Relaxed surfaces of Mo8O23 (P2/c)

Miller indices refer to the conventional cell with roughly a = 13.4 Å, b = 4.1 Å, c = 16.9 Å, beta = 106.2°. A slab's termination, or an adsorbate's site, needn't be the most stable one. Unless it was free, the lattice is the bulk crystal's, which may come from another functional.

A (010) slab with O2H added as an adsorbate (HMo32O94, net moment 1 μB), relaxed in r2SCAN+U with the first 54 atoms held:
127
Lattice="13.4144 0 0 -4.773 16.3 0 0 0 22.8028" pbc="T T F"
O 6.993 1.275 5.855
O 4.03 6.87 5.859
O 1.539 9.423 5.975
O 4.712 15.027 5.972
O 1.295 3.812 6.056
O 9.74 4.334 6.058
O 9.933 9.621 6.072
O -3.688 14.821 6.073
Mo 6.956 1.461 7.51
Mo 4.068 6.686 7.515
Mo 1.402 9.479 7.634
Mo 4.85 14.969 7.63
Mo 1.37 4.059 7.689
Mo 9.653 4.089 7.691
Mo 9.775 9.485 7.711
Mo -3.524 14.963 7.712
O 5.285 2.317 7.75
O 8.148 2.771 7.816
O 2.872 5.379 7.823
O 5.737 5.829 7.755
O 10.848 2.547 7.908
O 0.169 5.601 7.893
O 8.242 8.214 7.868
O 0.313 10.97 7.889
O 8.388 10.98 7.927
O -2.136 13.471 7.929
O 5.94 13.478 7.881
O -1.992 16.237 7.858
O 11.046 8.024 8.049
O 0.233 8.179 7.996
O 3.188 16.189 8.049
O 6.021 16.269 7.991
O -0.021 0.123 8.051
O 5.485 8.174 8.104
O 3.065 8.261 8.052
O 2.997 10.64 8.126
O 5.76 10.921 8.143
O 0.491 13.526 8.146
O 3.255 13.809 8.12
O 0.767 16.272 8.099
O 2.694 2.621 8.168
O 8.329 5.53 8.159
O -0.009 2.772 8.334
O 11.03 5.375 8.344
O -2.259 10.817 8.322
O 8.511 13.632 8.33
Mo 3.83 1.283 8.471
Mo 12.182 1.443 8.54
Mo -1.158 6.703 8.54
Mo 7.192 6.866 8.474
Mo -1.074 12.157 8.529
Mo 7.325 12.291 8.529
Mo 4.514 9.759 8.623
Mo 1.738 14.69 8.62
O 6.905 1.588 9.995
O 4.162 6.541 10.002
O 9.546 3.924 10.084
O 1.419 4.225 10.094
O 9.56 9.497 10.084
O -3.313 15.003 10.074
O 4.745 15.079 10.137
O 3.879 1.192 10.171
O 11.968 1.336 10.237
O -0.961 6.801 10.23
O 7.165 6.926 10.172
O 7.207 12.121 10.219
O -0.972 12.355 10.212
O 4.553 9.735 10.32
O 1.735 14.718 10.323
O 1.658 9.283 10.516
Mo 6.895 1.606 11.696
Mo 4.154 6.521 11.707
Mo 1.311 4.066 11.783
Mo 9.691 4.128 11.769
Mo 9.716 9.541 11.78
Mo -3.511 14.924 11.766
Mo 4.798 15.021 11.836
O 0.083 2.754 12.032
O 10.936 5.419 11.961
O 8.64 13.621 12.029
O -2.321 10.839 12.1
O 0.331 10.956 12.144
O 7.878 0.041 12.215
O 5.354 2.482 12.18
O 8.109 2.802 12.185
O 2.906 5.315 12.167
O 5.685 5.641 12.239
O 5.672 8.027 12.193
O 3.292 8.069 12.244
O 10.903 8.185 12.238
Mo 1.446 9.483 12.204
O 5.933 13.683 12.159
O -4.722 16.256 12.196
O 5.457 0.115 12.266
O 0.091 8.16 12.32
O 8.37 8.211 12.34
O 10.651 0.06 12.413
O 2.651 2.74 12.374
O 10.74 2.799 12.386
O 0.261 5.4 12.362
O 8.374 5.386 12.394
O 8.553 10.838 12.39
O 5.886 10.938 12.423
O -2.241 13.622 12.363
O -2.112 16.234 12.36
O 3.073 10.539 12.537
O 0.431 13.554 12.503
O 3.333 13.983 12.543
Mo 12.157 1.369 12.582
Mo -1.188 6.836 12.566
Mo -1.081 12.152 12.613
Mo 7.314 12.296 12.619
Mo 3.79 1.331 12.679
Mo 7.22 6.835 12.694
Mo 4.669 9.641 12.755
Mo 1.66 14.82 12.795
O 1.886 8.718 14.02
O 12.317 1.442 14.226
O -1.314 6.713 14.224
O 3.921 1.319 14.337
O -1.124 11.979 14.266
O 7.357 12.512 14.259
O 7.125 6.872 14.354
O 4.791 9.454 14.405
O 0.911 9.64 14.528
O 1.642 15.018 14.45
H 0.158 9.058 14.724

A (010) slab with O2H added as an adsorbate (HMo32O94, net moment 1 μB), relaxed in r2SCAN+U with the first 54 atoms held:
127
Lattice="13.4144 0 0 -4.773 16.3 0 0 0 22.8028" pbc="T T F"
O 6.993 1.275 5.855
O 4.03 6.87 5.859
O 1.539 9.423 5.975
O 4.712 15.027 5.972
O 1.295 3.812 6.056
O 9.74 4.334 6.058
O 9.933 9.621 6.072
O -3.688 14.821 6.073
Mo 6.956 1.461 7.51
Mo 4.068 6.686 7.515
Mo 1.402 9.479 7.634
Mo 4.85 14.969 7.63
Mo 1.37 4.059 7.689
Mo 9.653 4.089 7.691
Mo 9.775 9.485 7.711
Mo -3.524 14.963 7.712
O 5.285 2.317 7.75
O 8.148 2.771 7.816
O 2.872 5.379 7.823
O 5.737 5.829 7.755
O 10.848 2.547 7.908
O 0.169 5.601 7.893
O 8.242 8.214 7.868
O 0.313 10.97 7.889
O 8.388 10.98 7.927
O -2.136 13.471 7.929
O 5.94 13.478 7.881
O -1.992 16.237 7.858
O 11.046 8.024 8.049
O 0.233 8.179 7.996
O 3.188 16.189 8.049
O 6.021 16.269 7.991
O -0.021 0.123 8.051
O 5.485 8.174 8.104
O 3.065 8.261 8.052
O 2.997 10.64 8.126
O 5.76 10.921 8.143
O 0.491 13.526 8.146
O 3.255 13.809 8.12
O 0.767 16.272 8.099
O 2.694 2.621 8.168
O 8.329 5.53 8.159
O -0.009 2.772 8.334
O 11.03 5.375 8.344
O -2.259 10.817 8.322
O 8.511 13.632 8.33
Mo 3.83 1.283 8.471
Mo 12.182 1.443 8.54
Mo -1.158 6.703 8.54
Mo 7.192 6.866 8.474
Mo -1.074 12.157 8.529
Mo 7.325 12.291 8.529
Mo 4.514 9.759 8.623
Mo 1.738 14.69 8.62
O 6.91 1.607 10.003
O 4.163 6.556 10.004
O 9.517 3.925 10.082
O 1.412 4.219 10.101
O 9.56 9.491 10.074
O -3.334 15.003 10.072
O 4.746 15.076 10.139
O 3.881 1.2 10.172
O 11.969 1.329 10.236
O -0.96 6.782 10.229
O 7.169 6.934 10.172
O 7.215 12.114 10.217
O -0.976 12.36 10.214
O 4.558 9.74 10.319
O 1.731 14.718 10.324
O 1.669 9.287 10.504
Mo 6.89 1.617 11.703
Mo 4.152 6.538 11.71
Mo 1.319 4.059 11.789
Mo 9.661 4.123 11.765
Mo 9.78 9.526 11.767
Mo -3.508 14.942 11.768
Mo 4.806 15.002 11.84
O 0.083 2.74 12.042
O 10.933 5.388 11.957
O -2.369 10.822 12.058
O 0.315 10.92 12.147
O 8.556 13.607 12.057
O 7.864 0.051 12.211
O 5.345 2.496 12.182
O 8.095 2.82 12.215
O 2.897 5.329 12.161
O 5.686 5.667 12.249
O 5.666 8.052 12.182
O 10.895 8.157 12.168
Mo 1.394 9.45 12.188
O 5.909 13.65 12.156
O -4.739 16.241 12.218
O 5.45 0.132 12.258
O 0.091 8.124 12.283
O 3.292 8.08 12.254
O -2.129 16.265 12.322
O 10.625 0.052 12.421
O 2.655 2.758 12.399
O 10.739 2.792 12.364
O 0.248 5.369 12.395
O 8.377 5.435 12.384
O 8.36 8.272 12.362
O 5.887 11.003 12.391
O -2.324 13.662 12.35
O 3.076 10.543 12.518
O 8.531 10.869 12.452
O 0.412 13.582 12.516
O 3.322 13.994 12.55
Mo 12.14 1.386 12.587
Mo -1.184 6.765 12.566
Mo -1.051 12.186 12.627
Mo 7.362 12.264 12.613
Mo 3.79 1.342 12.676
Mo 7.219 6.875 12.695
Mo 4.653 9.682 12.727
Mo 1.657 14.843 12.799
O 1.879 8.757 14.013
O 12.291 1.454 14.232
O -1.351 6.717 14.222
O 3.916 1.296 14.334
O -1.159 11.993 14.267
O 7.332 12.506 14.257
O 7.117 6.898 14.354
O 4.793 9.501 14.378
O 0.8 9.556 14.534
O 1.638 15.046 14.452
H 0.12 8.884 14.706

A (010) slab with O2H added as an adsorbate (HMo32O94, net moment 1 μB), relaxed in r2SCAN+U with the first 54 atoms held:
127
Lattice="13.4144 0 0 -4.773 16.3 0 0 0 22.8028" pbc="T T F"
O 6.993 1.275 5.855
O 4.03 6.87 5.859
O 1.539 9.423 5.975
O 4.712 15.027 5.972
O 1.295 3.812 6.056
O 9.74 4.334 6.058
O 9.933 9.621 6.072
O -3.688 14.821 6.073
Mo 6.956 1.461 7.51
Mo 4.068 6.686 7.515
Mo 1.402 9.479 7.634
Mo 4.85 14.969 7.63
Mo 1.37 4.059 7.689
Mo 9.653 4.089 7.691
Mo 9.775 9.485 7.711
Mo -3.524 14.963 7.712
O 5.285 2.317 7.75
O 8.148 2.771 7.816
O 2.872 5.379 7.823
O 5.737 5.829 7.755
O 10.848 2.547 7.908
O 0.169 5.601 7.893
O 8.242 8.214 7.868
O 0.313 10.97 7.889
O 8.388 10.98 7.927
O -2.136 13.471 7.929
O 5.94 13.478 7.881
O -1.992 16.237 7.858
O 11.046 8.024 8.049
O 0.233 8.179 7.996
O 3.188 16.189 8.049
O 6.021 16.269 7.991
O -0.021 0.123 8.051
O 5.485 8.174 8.104
O 3.065 8.261 8.052
O 2.997 10.64 8.126
O 5.76 10.921 8.143
O 0.491 13.526 8.146
O 3.255 13.809 8.12
O 0.767 16.272 8.099
O 2.694 2.621 8.168
O 8.329 5.53 8.159
O -0.009 2.772 8.334
O 11.03 5.375 8.344
O -2.259 10.817 8.322
O 8.511 13.632 8.33
Mo 3.83 1.283 8.471
Mo 12.182 1.443 8.54
Mo -1.158 6.703 8.54
Mo 7.192 6.866 8.474
Mo -1.074 12.157 8.529
Mo 7.325 12.291 8.529
Mo 4.514 9.759 8.623
Mo 1.738 14.69 8.62
O 6.907 1.594 9.992
O 4.106 6.583 10.021
O 9.536 3.929 10.078
O 1.456 4.207 10.083
O 9.565 9.491 10.062
O -3.315 14.999 10.059
O 4.747 15.085 10.131
O 3.887 1.206 10.171
O 11.962 1.324 10.233
O -0.934 6.824 10.235
O 7.135 6.93 10.173
O 1.499 9.328 10.222
O 7.187 12.1 10.215
O -0.937 12.351 10.215
O 4.539 9.722 10.322
O 1.738 14.715 10.323
Mo 6.896 1.61 11.694
Mo 4.103 6.557 11.723
Mo 1.315 4.021 11.768
Mo 9.676 4.122 11.762
Mo 9.786 9.592 11.756
Mo -3.536 14.887 11.753
Mo 4.809 15.019 11.831
Mo 1.45 9.46 11.923
O 0.118 2.682 11.984
O 10.879 5.464 11.955
O -2.376 10.903 11.984
O 8.638 13.563 11.962
O 5.943 13.684 12.141
O 7.87 0.035 12.209
O 5.374 2.494 12.181
O 8.137 2.783 12.19
O 2.854 5.378 12.19
O 5.623 5.676 12.217
O 10.981 8.247 12.223
O 0.311 10.803 12.166
O 8.665 16.206 12.238
O 2.629 0.012 12.324
O 5.454 0.121 12.261
O 0.21 5.315 12.346
O 3.151 8.127 12.278
O 5.579 8.053 12.252
O 8.388 8.161 12.312
O 10.632 0.068 12.428
O 2.688 2.803 12.408
O 10.781 2.83 12.352
O 8.318 5.359 12.397
O 2.98 10.541 12.402
O 8.504 10.757 12.401
O -2.242 13.722 12.386
Mo -1.177 6.78 12.546
O 0.353 8.067 12.466
O 5.82 10.939 12.463
O 0.467 13.544 12.495
Mo 12.159 1.361 12.583
Mo -1.041 12.216 12.622
Mo 7.301 12.27 12.612
O 3.348 13.987 12.555
Mo 3.788 1.334 12.679
Mo 7.228 6.84 12.676
Mo 4.597 9.657 12.756
Mo 1.679 14.836 12.796
O 12.31 1.484 14.224
O -1.304 6.663 14.2
O 7.369 12.52 14.246
O 3.923 1.29 14.338
O 7.113 6.887 14.336
H 0.587 7.998 14.278
O -1.121 11.978 14.256
O 1.584 9.523 14.353
O 4.592 9.506 14.416
O 1.645 15.028 14.451
O 0.986 8.55 15.002

A (010) slab with OH added as an adsorbate (HMo32O93, net moment 1 μB), relaxed in r2SCAN+U with the first 54 atoms held:
126
Lattice="13.4144 0 0 -4.773 16.3 0 0 0 22.8028" pbc="T T F"
O 6.993 1.275 5.855
O 4.03 6.87 5.859
O 1.539 9.423 5.975
O 4.712 15.027 5.972
O 1.295 3.812 6.056
O 9.74 4.334 6.058
O 9.933 9.621 6.072
O -3.688 14.821 6.073
Mo 6.956 1.461 7.51
Mo 4.068 6.686 7.515
Mo 1.402 9.479 7.634
Mo 4.85 14.969 7.63
Mo 1.37 4.059 7.689
Mo 9.653 4.089 7.691
Mo 9.775 9.485 7.711
Mo -3.524 14.963 7.712
O 5.285 2.317 7.75
O 8.148 2.771 7.816
O 2.872 5.379 7.823
O 5.737 5.829 7.755
O 10.848 2.547 7.908
O 0.169 5.601 7.893
O 8.242 8.214 7.868
O 0.313 10.97 7.889
O 8.388 10.98 7.927
O -2.136 13.471 7.929
O 5.94 13.478 7.881
O -1.992 16.237 7.858
O 11.046 8.024 8.049
O 0.233 8.179 7.996
O 3.188 16.189 8.049
O 6.021 16.269 7.991
O -0.021 0.123 8.051
O 5.485 8.174 8.104
O 3.065 8.261 8.052
O 2.997 10.64 8.126
O 5.76 10.921 8.143
O 0.491 13.526 8.146
O 3.255 13.809 8.12
O 0.767 16.272 8.099
O 2.694 2.621 8.168
O 8.329 5.53 8.159
O -0.009 2.772 8.334
O 11.03 5.375 8.344
O -2.259 10.817 8.322
O 8.511 13.632 8.33
Mo 3.83 1.283 8.471
Mo 12.182 1.443 8.54
Mo -1.158 6.703 8.54
Mo 7.192 6.866 8.474
Mo -1.074 12.157 8.529
Mo 7.325 12.291 8.529
Mo 4.514 9.759 8.623
Mo 1.738 14.69 8.62
O 6.902 1.592 9.979
O 4.124 6.572 9.998
O 9.559 3.944 10.087
O 1.446 4.224 10.089
O -3.314 15.006 10.085
O 4.756 15.078 10.14
O 3.883 1.205 10.173
O 11.957 1.328 10.235
O -0.843 6.754 10.218
O 7.093 6.879 10.169
O 1.504 9.398 10.16
O 9.563 9.483 10.207
O 7.137 12.164 10.21
O -0.922 12.353 10.214
O 4.511 9.746 10.326
O 1.742 14.721 10.323
Mo 6.905 1.614 11.68
Mo 4.115 6.559 11.699
Mo 1.331 4.007 11.773
Mo 9.723 4.164 11.769
Mo -3.494 14.947 11.779
Mo 4.81 15.018 11.84
O 10.939 5.464 11.945
O -2.202 8.207 11.94
Mo 1.47 9.461 11.86
Mo 9.948 9.539 11.915
O 0.117 2.685 11.972
O -2.329 10.956 12.023
O 8.373 8.08 12.12
O 8.588 13.627 12.057
O 7.869 0.037 12.208
O 5.374 2.503 12.184
O 8.138 2.772 12.159
O 2.88 5.37 12.161
O 5.62 5.682 12.232
O 3.172 8.142 12.226
O 5.59 8.076 12.223
O 0.329 10.789 12.206
O 8.421 10.914 12.178
O 5.918 13.681 12.178
O -4.742 16.238 12.218
O 2.64 0.01 12.341
O 5.449 0.122 12.258
O 10.628 0.076 12.428
O 2.696 2.796 12.411
O 10.76 2.828 12.39
O 0.289 5.3 12.44
O 8.343 5.318 12.423
O 5.771 11.002 12.446
O -2.263 13.712 12.377
Mo -1.063 6.803 12.547
O 0.469 8.079 12.46
O 0.481 13.556 12.47
Mo 12.15 1.364 12.583
Mo 7.249 6.837 12.626
O 2.936 10.493 12.561
Mo -1.016 12.236 12.64
Mo 7.373 12.267 12.557
O 3.346 13.99 12.559
Mo 3.824 1.346 12.685
Mo 4.621 9.66 12.764
Mo 1.685 14.846 12.795
O 9.745 9.401 13.825
O 12.323 1.471 14.224
O -1.365 6.769 14.174
O 7.425 12.391 14.22
O 3.949 1.305 14.343
O 7.202 7.014 14.29
H 9.02 8.996 14.311
O -1.071 12.054 14.281
O 4.693 9.471 14.418
O 1.635 15.03 14.451

A (010) slab with OH added as an adsorbate (HMo32O93, net moment 1 μB), relaxed in r2SCAN+U with the first 54 atoms held:
126
Lattice="13.4144 0 0 -4.773 16.3 0 0 0 22.8028" pbc="T T F"
O 6.993 1.275 5.855
O 4.03 6.87 5.859
O 1.539 9.423 5.975
O 4.712 15.027 5.972
O 1.295 3.812 6.056
O 9.74 4.334 6.058
O 9.933 9.621 6.072
O -3.688 14.821 6.073
Mo 6.956 1.461 7.51
Mo 4.068 6.686 7.515
Mo 1.402 9.479 7.634
Mo 4.85 14.969 7.63
Mo 1.37 4.059 7.689
Mo 9.653 4.089 7.691
Mo 9.775 9.485 7.711
Mo -3.524 14.963 7.712
O 5.285 2.317 7.75
O 8.148 2.771 7.816
O 2.872 5.379 7.823
O 5.737 5.829 7.755
O 10.848 2.547 7.908
O 0.169 5.601 7.893
O 8.242 8.214 7.868
O 0.313 10.97 7.889
O 8.388 10.98 7.927
O -2.136 13.471 7.929
O 5.94 13.478 7.881
O -1.992 16.237 7.858
O 11.046 8.024 8.049
O 0.233 8.179 7.996
O 3.188 16.189 8.049
O 6.021 16.269 7.991
O -0.021 0.123 8.051
O 5.485 8.174 8.104
O 3.065 8.261 8.052
O 2.997 10.64 8.126
O 5.76 10.921 8.143
O 0.491 13.526 8.146
O 3.255 13.809 8.12
O 0.767 16.272 8.099
O 2.694 2.621 8.168
O 8.329 5.53 8.159
O -0.009 2.772 8.334
O 11.03 5.375 8.344
O -2.259 10.817 8.322
O 8.511 13.632 8.33
Mo 3.83 1.283 8.471
Mo 12.182 1.443 8.54
Mo -1.158 6.703 8.54
Mo 7.192 6.866 8.474
Mo -1.074 12.157 8.529
Mo 7.325 12.291 8.529
Mo 4.514 9.759 8.623
Mo 1.738 14.69 8.62
O 6.893 1.605 9.98
O 4.112 6.568 10.004
O 9.574 3.938 10.083
O 1.434 4.24 10.089
O -3.327 15.005 10.074
O 4.717 15.149 10.125
O 3.882 1.207 10.172
O 11.957 1.333 10.234
O -0.839 6.759 10.215
O 7.101 6.894 10.17
O 1.494 9.395 10.164
O 9.607 9.418 10.241
O 7.132 12.153 10.21
O -0.913 12.349 10.213
O 4.513 9.738 10.326
O 1.74 14.729 10.323
Mo 6.886 1.647 11.681
Mo 4.108 6.551 11.706
Mo 1.303 4.036 11.775
Mo 9.724 4.158 11.765
Mo -3.54 14.908 11.768
Mo 4.762 15.096 11.823
O 10.97 5.465 11.944
Mo 1.455 9.446 11.862
O 0.1 2.708 11.978
O -2.188 8.178 11.959
Mo 9.746 9.733 11.956
O -2.357 10.992 11.999
O 8.589 13.639 12.004
O 5.884 13.745 12.136
O 7.862 0.069 12.224
O 5.364 2.526 12.171
O 8.136 2.804 12.151
O 2.857 5.387 12.18
O 5.616 5.667 12.218
O 3.152 8.139 12.231
O 8.323 8.123 12.197
O 0.3 10.744 12.219
O 8.401 10.918 12.206
O -4.743 16.256 12.236
O 2.626 0.025 12.345
O 5.444 0.147 12.256
O 5.566 8.054 12.258
O 10.628 0.11 12.43
O 2.677 2.818 12.403
O 10.766 2.844 12.39
O 0.244 5.334 12.416
O 8.367 5.344 12.403
O -2.247 13.731 12.379
Mo -1.14 6.884 12.494
O 0.461 8.019 12.463
O 2.903 10.49 12.538
O 5.74 10.973 12.486
O 0.481 13.555 12.468
Mo 12.16 1.375 12.594
Mo 7.235 6.828 12.649
Mo -1.026 12.241 12.637
Mo 7.211 12.352 12.598
O 3.331 14.023 12.563
Mo 3.786 1.354 12.678
Mo 4.586 9.634 12.788
Mo 1.664 14.864 12.797
O 9.913 9.351 13.829
O -1.448 6.809 14.136
O 12.319 1.499 14.235
O 7.317 12.533 14.24
O 3.931 1.324 14.336
O 7.168 6.927 14.316
H 9.862 8.522 14.315
O -1.084 12.049 14.277
O 4.617 9.459 14.444
O 1.608 15.045 14.453

A (010) slab with OH added as an adsorbate (HMo32O93, net moment 1 μB), relaxed in r2SCAN+U with the first 54 atoms held:
126
Lattice="13.4144 0 0 -4.773 16.3 0 0 0 22.8028" pbc="T T F"
O 6.993 1.275 5.855
O 4.03 6.87 5.859
O 1.539 9.423 5.975
O 4.712 15.027 5.972
O 1.295 3.812 6.056
O 9.74 4.334 6.058
O 9.933 9.621 6.072
O -3.688 14.821 6.073
Mo 6.956 1.461 7.51
Mo 4.068 6.686 7.515
Mo 1.402 9.479 7.634
Mo 4.85 14.969 7.63
Mo 1.37 4.059 7.689
Mo 9.653 4.089 7.691
Mo 9.775 9.485 7.711
Mo -3.524 14.963 7.712
O 5.285 2.317 7.75
O 8.148 2.771 7.816
O 2.872 5.379 7.823
O 5.737 5.829 7.755
O 10.848 2.547 7.908
O 0.169 5.601 7.893
O 8.242 8.214 7.868
O 0.313 10.97 7.889
O 8.388 10.98 7.927
O -2.136 13.471 7.929
O 5.94 13.478 7.881
O -1.992 16.237 7.858
O 11.046 8.024 8.049
O 0.233 8.179 7.996
O 3.188 16.189 8.049
O 6.021 16.269 7.991
O -0.021 0.123 8.051
O 5.485 8.174 8.104
O 3.065 8.261 8.052
O 2.997 10.64 8.126
O 5.76 10.921 8.143
O 0.491 13.526 8.146
O 3.255 13.809 8.12
O 0.767 16.272 8.099
O 2.694 2.621 8.168
O 8.329 5.53 8.159
O -0.009 2.772 8.334
O 11.03 5.375 8.344
O -2.259 10.817 8.322
O 8.511 13.632 8.33
Mo 3.83 1.283 8.471
Mo 12.182 1.443 8.54
Mo -1.158 6.703 8.54
Mo 7.192 6.866 8.474
Mo -1.074 12.157 8.529
Mo 7.325 12.291 8.529
Mo 4.514 9.759 8.623
Mo 1.738 14.69 8.62
O 6.89 1.603 9.98
O 4.109 6.568 9.999
O 9.565 3.94 10.084
O 1.424 4.245 10.095
O -3.333 15.004 10.074
O 4.708 15.158 10.122
O 3.882 1.209 10.172
O 11.956 1.333 10.234
O -0.827 6.749 10.214
O 7.104 6.897 10.17
O 1.491 9.394 10.157
O 9.599 9.424 10.24
O 7.14 12.143 10.211
O -0.91 12.359 10.212
O 4.513 9.741 10.326
O 1.737 14.728 10.323
Mo 6.88 1.646 11.681
Mo 4.105 6.552 11.701
Mo 1.296 4.039 11.781
Mo 9.716 4.161 11.766
Mo -3.553 14.906 11.768
Mo 4.752 15.102 11.82
O 10.965 5.472 11.936
O -2.175 8.187 11.916
Mo 1.444 9.446 11.855
O 0.096 2.708 11.981
Mo 9.735 9.739 11.955
O -2.383 11.019 11.954
O 8.581 13.629 11.997
O 5.876 13.749 12.122
O 7.857 0.068 12.224
O 5.361 2.527 12.169
O 8.134 2.8 12.15
O 2.85 5.395 12.179
O 5.613 5.667 12.208
O 3.149 8.143 12.219
O 8.321 8.122 12.214
O 0.279 10.737 12.203
O -4.754 16.249 12.244
O 2.614 0.036 12.335
O 5.438 0.146 12.255
O 5.56 8.054 12.261
O 8.384 10.901 12.257
O 10.62 0.113 12.428
O 2.675 2.828 12.404
O 10.764 2.851 12.392
O 0.234 5.334 12.429
O 8.365 5.342 12.413
O -2.256 13.745 12.392
Mo -1.15 6.889 12.475
O 0.463 8.013 12.461
O 2.887 10.488 12.539
O 5.722 10.98 12.488
O 0.472 13.551 12.472
Mo 12.153 1.377 12.596
Mo -1.043 12.24 12.623
Mo 7.192 12.355 12.604
O 3.324 14.022 12.558
Mo 3.778 1.355 12.673
Mo 7.23 6.829 12.658
Mo 4.572 9.634 12.786
Mo 1.657 14.861 12.795
O 9.985 9.337 13.811
O -1.488 6.853 14.117
O 12.31 1.5 14.237
H 10.257 8.521 14.242
O 7.291 12.561 14.243
O 3.922 1.32 14.331
O 7.141 6.918 14.322
O -1.109 12.02 14.26
O 4.601 9.458 14.442
O 1.605 15.045 14.45

A (010) slab with OH added as an adsorbate (HMo32O93, net moment 1 μB), relaxed in r2SCAN+U with the first 54 atoms held:
126
Lattice="13.4144 0 0 -4.773 16.3 0 0 0 22.8028" pbc="T T F"
O 6.993 1.275 5.855
O 4.03 6.87 5.859
O 1.539 9.423 5.975
O 4.712 15.027 5.972
O 1.295 3.812 6.056
O 9.74 4.334 6.058
O 9.933 9.621 6.072
O -3.688 14.821 6.073
Mo 6.956 1.461 7.51
Mo 4.068 6.686 7.515
Mo 1.402 9.479 7.634
Mo 4.85 14.969 7.63
Mo 1.37 4.059 7.689
Mo 9.653 4.089 7.691
Mo 9.775 9.485 7.711
Mo -3.524 14.963 7.712
O 5.285 2.317 7.75
O 8.148 2.771 7.816
O 2.872 5.379 7.823
O 5.737 5.829 7.755
O 10.848 2.547 7.908
O 0.169 5.601 7.893
O 8.242 8.214 7.868
O 0.313 10.97 7.889
O 8.388 10.98 7.927
O -2.136 13.471 7.929
O 5.94 13.478 7.881
O -1.992 16.237 7.858
O 11.046 8.024 8.049
O 0.233 8.179 7.996
O 3.188 16.189 8.049
O 6.021 16.269 7.991
O -0.021 0.123 8.051
O 5.485 8.174 8.104
O 3.065 8.261 8.052
O 2.997 10.64 8.126
O 5.76 10.921 8.143
O 0.491 13.526 8.146
O 3.255 13.809 8.12
O 0.767 16.272 8.099
O 2.694 2.621 8.168
O 8.329 5.53 8.159
O -0.009 2.772 8.334
O 11.03 5.375 8.344
O -2.259 10.817 8.322
O 8.511 13.632 8.33
Mo 3.83 1.283 8.471
Mo 12.182 1.443 8.54
Mo -1.158 6.703 8.54
Mo 7.192 6.866 8.474
Mo -1.074 12.157 8.529
Mo 7.325 12.291 8.529
Mo 4.514 9.759 8.623
Mo 1.738 14.69 8.62
O 6.889 1.578 9.984
O 4.103 6.58 10.006
O 9.561 3.96 10.09
O 1.413 4.221 10.107
O -3.342 15.011 10.082
O 4.723 15.107 10.134
O 3.879 1.205 10.172
O 11.95 1.342 10.233
O -0.83 6.745 10.214
O 7.102 6.894 10.17
O 1.497 9.413 10.152
O 9.614 9.446 10.221
O 7.168 12.151 10.215
O -0.927 12.363 10.213
O 4.515 9.742 10.326
O 1.734 14.721 10.324
Mo 6.892 1.607 11.685
Mo 4.087 6.572 11.708
Mo 1.293 4.032 11.794
Mo 9.704 4.167 11.774
Mo -3.517 15.002 11.772
Mo 4.763 15.046 11.833
O -2.2 8.157 11.91
Mo 1.442 9.481 11.852
O 0.075 2.721 12.021
O 10.958 5.468 11.973
Mo 9.719 9.587 11.96
O -2.354 11.016 12.01
O 8.123 2.783 12.143
O 8.575 13.644 12.13
O 7.85 0.037 12.223
O 5.366 2.498 12.189
O 2.845 5.396 12.177
O 5.599 5.68 12.233
O 5.569 8.073 12.249
O 8.318 8.114 12.207
O 3.151 8.152 12.226
O 0.291 10.778 12.19
O 5.891 13.698 12.157
O 8.61 16.284 12.223
O 2.6 0.036 12.343
O 5.422 0.106 12.252
O 8.405 10.933 12.317
O 10.601 0.079 12.423
O 2.666 2.809 12.406
O 10.739 2.843 12.393
O 0.234 5.348 12.435
O 8.348 5.343 12.424
O 0.458 8.052 12.439
O -2.25 13.698 12.445
Mo -1.134 6.875 12.486
O 2.907 10.505 12.523
O 5.755 11.005 12.459
O 0.457 13.497 12.45
O 3.31 13.987 12.548
Mo 12.126 1.376 12.6
Mo -1.155 12.23 12.607
Mo 7.32 12.359 12.612
Mo 3.8 1.361 12.685
Mo 7.201 6.822 12.668
Mo 4.602 9.672 12.764
Mo 1.632 14.809 12.775
O 10.008 9.321 13.837
O -1.443 6.881 14.131
O 12.264 1.479 14.245
O 3.924 1.32 14.342
O 7.127 6.924 14.329
O -1.136 11.986 14.252
O 7.305 12.505 14.267
H 10.399 8.614 14.362
O 4.636 9.497 14.421
O 1.578 14.992 14.431
